Relaxed point defects in Ca3Sn2S3Se2 (I4/mmm)

Each is one defect in a periodic cell, named by the atoms that it adds and removes. Nearby atoms may have rearranged, and its site needn't be the most stable one. Unless it was free, the lattice is the bulk crystal's, which may come from another functional.

Sn in place of one Se atom (Ca27S27Se17Sn19, charge -1, atomic moments summing to 0.6 μB), loosely relaxed in r2SCAN+rVV10:
90
Lattice="12.3461 0 0 0 12.3461 0 6.173 6.173 14.567" pbc="T T T"
Ca 4.119 4.117 0.01
Ca 8.226 4.119 0.005
Ca 12.346 4.109 0.007
S 6.174 6.171 0.008
Ca 4.122 8.223 0.007
Ca 8.228 8.227 0.01
Ca 12.347 8.235 0.007
Ca 4.11 12.345 0.007
Ca 8.236 12.345 0.006
Sn 2.009 2.007 2.929
Sn 10.346 2.002 2.922
Sn 6.14 2.057 2.928
Se 8.224 4.121 2.938
Se 12.31 4.119 2.943
Se 4.153 4.169 2.936
Sn 2.059 6.135 2.928
Sn 6.173 6.173 2.916
Sn 10.289 6.202 2.926
Se 4.118 8.225 2.94
Se 8.178 8.193 2.936
Se 12.364 8.242 2.944
Sn 2.007 10.34 2.935
Sn 6.206 10.284 2.928
Sn 10.343 10.338 2.924
Se 4.103 12.328 2.943
Sn 12.35 12.344 2.92
Se 8.226 12.38 2.943
S 6.175 6.173 5.839
S 6.177 14.395 5.849
Ca 4.115 4.111 5.864
Ca 8.233 4.114 5.875
Ca 12.345 4.103 5.883
S 10.295 6.172 5.851
S 14.403 6.17 5.851
Ca 4.117 8.23 5.874
Ca 8.236 8.233 5.864
Ca 12.345 8.24 5.883
S 6.179 10.287 5.851
S 10.276 10.27 5.908
S 14.425 10.265 5.902
Ca 4.109 12.342 5.882
Ca 8.245 12.342 5.883
S 10.27 14.419 5.904
S 14.423 14.415 5.906
Ca 12.348 12.347 5.973
Ca 6.169 6.178 8.643
S 4.112 4.126 8.674
S 8.22 4.127 8.681
S 12.336 4.128 8.709
Ca 10.274 6.179 8.672
Ca 14.401 6.178 8.672
S 4.113 8.234 8.685
S 8.22 8.234 8.672
S 12.336 8.231 8.708
Ca 6.171 10.288 8.671
Ca 10.269 10.279 8.699
Ca 14.41 10.278 8.701
S 4.115 12.35 8.707
S 8.219 12.351 8.708
Ca 6.169 14.415 8.671
Ca 10.271 14.418 8.702
Ca 14.409 14.419 8.699
S 12.338 12.348 8.769
Se 6.183 6.162 11.554
Se 10.303 6.163 11.626
Se 14.408 6.165 11.625
Se 6.182 10.283 11.625
Se 10.301 10.282 11.635
Se 14.409 10.283 11.635
Se 6.184 14.389 11.626
Se 10.3 14.39 11.637
Se 14.41 14.39 11.636
Sn 8.236 8.237 11.671
Sn 12.342 8.233 11.674
Sn 16.455 8.238 11.67
Sn 8.23 12.344 11.675
Sn 12.344 12.347 11.674
Sn 16.459 12.348 11.673
Sn 8.236 16.455 11.679
Sn 12.346 16.46 11.673
Sn 16.455 16.456 11.668
Ca 6.171 6.176 14.45
S 8.25 8.25 14.479
S 16.439 8.253 14.5
S 8.255 16.437 14.501
S 16.443 16.441 14.48
S 12.344 8.23 14.561
S 8.231 12.343 14.561
S 16.461 12.347 14.562
S 12.348 16.46 14.562
